Relaxed structures: amorphous Si76Al17Zr7 oxide

A learned potential made each cell by melting and quenching, and DFT then relaxed it at 0 K.

A cell of the glass, with its volume free (Al6O65Si26Zr2), relaxed in r2SCAN+rVV10:
99
Lattice="11.6477 0 0 0 11.6477 0 0 0 11.6477" pbc="T T T"
O 3.298 9.083 0.048
O 6.257 6.472 0.234
Si 11.574 10.925 0.503
O 8.083 10.279 0.746
O 5.27 0.865 1.023
O 8.822 6.9 1.014
O 11.135 9.456 0.996
O 9.916 2.396 1.079
O 3.863 6.925 1.364
Si 0.212 8.069 1.388
Si 3.25 8.392 1.516
O 11.429 0.116 1.875
O 3.122 2.05 1.944
O 0.658 3.084 1.924
O 2.816 4.671 1.859
O 1.689 8.311 1.986
Si 8.061 10.207 2.344
Si 4.542 1.386 2.399
Si 10.762 2.85 2.379
Si 2.185 3.292 2.402
Si 3.946 5.717 2.437
Si 9.269 7.358 2.501
O 10.903 7.38 2.487
O 5.375 5.025 2.618
O 4.143 9.207 2.571
O 6.533 10.401 2.827
O 10.14 4.256 2.89
O 8.63 8.785 2.869
O 9.02 11.347 2.983
O 4.227 0.044 3.245
O 5.503 2.316 3.243
Si 10.544 0.164 3.271
Si 5.02 10.29 3.374
O 10.588 1.763 3.578
O 8.773 6.347 3.64
Al 6.042 3.871 3.712
O 3.523 6.316 3.905
O 2.209 3.39 4.003
Si 9.092 4.804 4.014
O 7.721 3.993 4.077
O 11.119 11.005 4.565
O 5.119 9.926 4.939
O 5.097 4.261 5.3
O 9.926 4.837 5.414
Al 3.756 5.54 5.384
Si 1.904 3.389 5.573
O 0.323 3.139 5.827
O 2.782 2.147 6.138
O 2.431 4.791 6.17
Si 10.668 3.847 6.444
Zr 11.593 10.671 6.502
Zr 5.204 10.432 6.808
O 9.51 2.78 6.918
Si 5.543 4.413 6.876
O 4.948 6.056 6.852
O 7.045 3.918 7.005
O 1.177 9.21 6.995
O 1.033 0.472 7.054
O 3.619 11.526 7.22
Si 2.513 1.057 7.302
O 6.68 11.473 7.475
O 5.489 8.619 7.568
O 11.179 4.654 7.767
O 3.108 7.62 7.847
Si 8.265 3.25 7.872
O 4.658 3.778 8.023
Si 4.684 7.306 7.971
O 10.447 10.718 8.126
Si 1.87 8.572 8.313
O 2.594 1.835 8.718
O 8.761 4.521 8.735
O 7.856 2.026 8.824
Al 7.393 0.385 8.922
Al 3.946 2.745 9.129
Si 10.317 4.79 9.13
O 0.848 7.616 9.09
O 2.356 9.75 9.336
O 5.156 6.767 9.413
Si 10.041 10.392 9.652
O 8.411 10.696 9.658
O 10.409 6.255 9.753
O 10.357 8.851 10.011
Si 11.284 7.525 10.143
O 7.805 6.893 10.162
O 10.682 3.699 10.262
O 6.377 0.118 10.42
O 4.844 2.258 10.459
Si 6.244 7.356 10.485
O 6.139 8.95 10.609
O 3.825 11.461 10.668
Si 2.719 10.306 10.824
O 10.667 11.321 10.84
Al 7.215 10.235 10.954
Si 5.023 0.801 11.097
Al 9.542 3.481 11.503
O 8.247 4.558 11.64
Si 7.858 6.108 11.637
O 0.26 7.274 11.618
O 1.448 10.936 11.597

A cell of the glass, with its volume free (Al6O65Si26Zr2), relaxed in r2SCAN+rVV10:
99
Lattice="11.0409 0 0 0 11.0409 0 0 0 11.0409" pbc="T T T"
O 8.363 8.448 0.005
O 3.725 10.271 0.198
Si 6.868 8.971 0.274
O 2.4 1.448 0.449
O 8.257 3.518 0.352
Si 0.856 0.902 0.49
Si 3.863 0.801 0.635
O 3.986 3.731 0.635
O 10.784 7.948 0.633
O 0.848 10.322 0.57
Si 9.304 7.349 0.681
O 10.724 4.186 0.912
O 3.088 6.023 1.529
Si 0.544 9.062 1.498
Si 7.591 3.678 1.762
O 1.947 8.368 1.835
O 6.574 9.092 1.844
O 0.198 1.442 1.888
Si 3.401 4.483 1.954
O 6.365 2.823 2.147
O 4.346 1.077 2.173
O 8.864 7.109 2.222
O 1.958 3.769 2.254
Si 0.503 4.49 2.297
Si 2.165 6.934 2.506
O 0.729 6.067 2.588
O 8.263 4.7 2.716
O 6.878 0.465 2.824
O 10.828 9.52 2.84
Si 5.686 1.536 2.937
O 4.338 4.491 3.231
Si 6.765 9.904 3.213
Si 8.059 6.259 3.328
O 6.495 6.558 3.355
Al 0.242 1.903 3.539
O 10.861 3.68 3.601
O 2.863 7.177 3.915
O 8.149 9.565 3.948
Al 9.772 10.032 4.036
O 5.44 9.757 4.113
Al 5.361 5.52 4.192
O 10.165 0.827 4.538
O 5.376 1.896 4.49
O 8.854 6.305 4.74
O 6.494 4.333 4.802
O 1.351 2.226 4.936
O 2.778 10.764 5.268
Al 0.603 3.836 5.386
O 1.395 5.338 5.399
Si 5.902 3.079 5.552
O 4.655 6.2 5.676
O 10.235 9.88 5.79
Zr 4.626 10.334 5.79
Zr 2.455 6.89 5.864
Al 2.062 1.044 6.079
Si 10.194 0.466 6.196
O 6.99 7.271 6.231
Si 8.473 6.633 6.297
O 4.622 3.528 6.435
O 7.06 2.477 6.492
O 1.042 8.181 6.465
O 4.43 8.494 6.521
O 6.405 10.976 6.499
O 10.429 3.521 6.61
Si 5.441 7.213 6.69
O 9.476 7.723 6.909
O 0.532 0.743 7.04
O 8.905 0.797 7.046
Si 10.697 8.742 7.001
Si 7.294 1.054 7.199
O 3.365 1.433 7.18
O 8.687 5.356 7.284
O 2.116 3.665 7.472
Si 3.613 2.98 7.561
Si 9.987 4.519 7.807
O 2.792 6.177 7.76
O 0.239 5.47 8.153
Si 1.798 5.071 8.327
O 5.554 6.924 8.255
O 10.664 9.639 8.321
O 6.882 1.173 8.759
Al 0.603 10.988 8.832
O 4.833 10.447 8.891
O 4.213 3.331 9.025
O 2.217 10.423 8.975
O 9.692 3.88 9.302
O 3.566 8.192 9.587
Si 5.898 0.34 9.724
Si 4.84 7.188 9.676
Si 3.505 9.807 9.667
O 2.166 4.699 9.881
O 0.194 1.133 10.066
Si 3.737 4.355 10.199
O 4.583 5.712 10.231
O 6.814 10.426 10.635
O 5.061 1.342 10.703
O 5.873 7.894 10.684
Si 9.568 4.406 10.822
O 9.178 5.968 10.869

A cell of the glass, with its volume free (Al6O67Si27Zr2), relaxed in r2SCAN+rVV10:
102
Lattice="11.4731 0 0 0 11.4731 0 0 0 11.4731" pbc="T T T"
O 6.975 4.283 0.055
Si 6.708 5.889 0.108
O 0.117 6.925 0.122
Si 5.824 3.171 0.169
O 2.872 7.452 0.248
O 5.126 6.108 0.281
O 8.431 8.721 0.257
O 9.115 1.325 0.5
O 3.978 0.48 0.919
Al 1.339 7.863 0.853
O 0.878 9.69 0.889
O 7.152 10.947 0.9
Si 7.615 1.01 0.958
O 7.515 6.36 1.406
O 4.999 2.975 1.523
Si 7.934 9.645 1.494
Al 3.818 1.782 2.016
O 7.463 1.707 2.392
O 9.154 10.32 2.352
O 2.364 2.553 2.537
O 7.007 8.835 2.525
O 9.429 5.129 2.719
O 1.329 7.992 2.656
Al 1.036 9.795 2.722
Si 7.871 5.615 2.771
O 7.002 4.253 2.999
O 2.423 10.747 3.066
O 2.321 5.59 3.175
Si 7.529 2.83 3.551
O 11.214 9.983 3.832
O 4.193 1.135 3.866
Zr 1.938 3.809 3.87
Si 1.998 7.031 3.865
Si 9.616 10.1 3.915
O 11.464 3.764 3.95
Si 9.982 4.355 4.046
O 7.517 6.622 3.956
Si 7.299 8.23 4.034
O 8.961 3.083 4.259
O 3.257 7.792 4.419
O 8.773 8.823 4.446
Si 3.141 11.29 4.378
O 6.482 2.276 4.661
O 4.07 3.656 4.68
Si 4.928 2.213 4.904
O 9.199 11.309 4.949
O 0.86 6.669 4.99
O 6.101 8.546 4.993
O 9.913 5.514 5.177
O 4.057 10.359 5.232
O 2.023 0.571 5.29
Al 4.425 8.659 5.419
Si 11.039 6.391 5.95
O 2.187 3.449 6.336
Si 9.599 0.294 6.448
Si 3.828 3.757 6.381
O 11.164 0.676 6.455
O 4.614 2.295 6.523
Si 1.214 0.164 6.644
O 10.564 7.771 6.606
O 8.759 1.559 6.963
O 4.298 5.125 6.968
O 4.189 8.068 7.008
O 0.005 5.364 7.136
O 1.182 10.086 7.055
O 9.383 10.521 7.571
O 1.877 1.149 7.773
Si 1.728 2.744 7.812
Al 4.174 6.634 7.805
O 9.284 3.962 7.958
Zr 11.403 8.896 8.052
Si 8.618 2.508 8.294
O 0.262 3.112 8.271
Si 10.8 4.437 8.267
O 2.865 3.465 8.714
O 7.023 11.417 8.694
O 7.088 2.596 8.75
Si 8.283 10.49 8.853
O 0.768 7.335 8.962
O 7.839 8.962 9.113
Al 6.165 1.258 9.413
O 9.62 1.892 9.457
O 4.026 6.53 9.46
O 4.555 0.735 9.741
O 10.906 5.151 9.714
O 9.837 7.563 9.732
O 0.123 9.797 9.816
Si 11.215 6.705 10.066
O 9.161 10.931 10.151
O 4.884 3.389 10.338
Si 3.257 3.49 10.304
O 7.367 6.701 10.345
Si 8.363 7.981 10.285
Si 9.877 0.827 10.638
O 2.319 11.016 10.577
Si 3.437 0.665 10.884
O 2.647 2.146 10.948
Si 3.689 6.292 11
Si 0.809 10.644 10.964
O 11.392 0.528 11.131
O 2.849 4.857 11.054
O 6.61 1.723 11.294
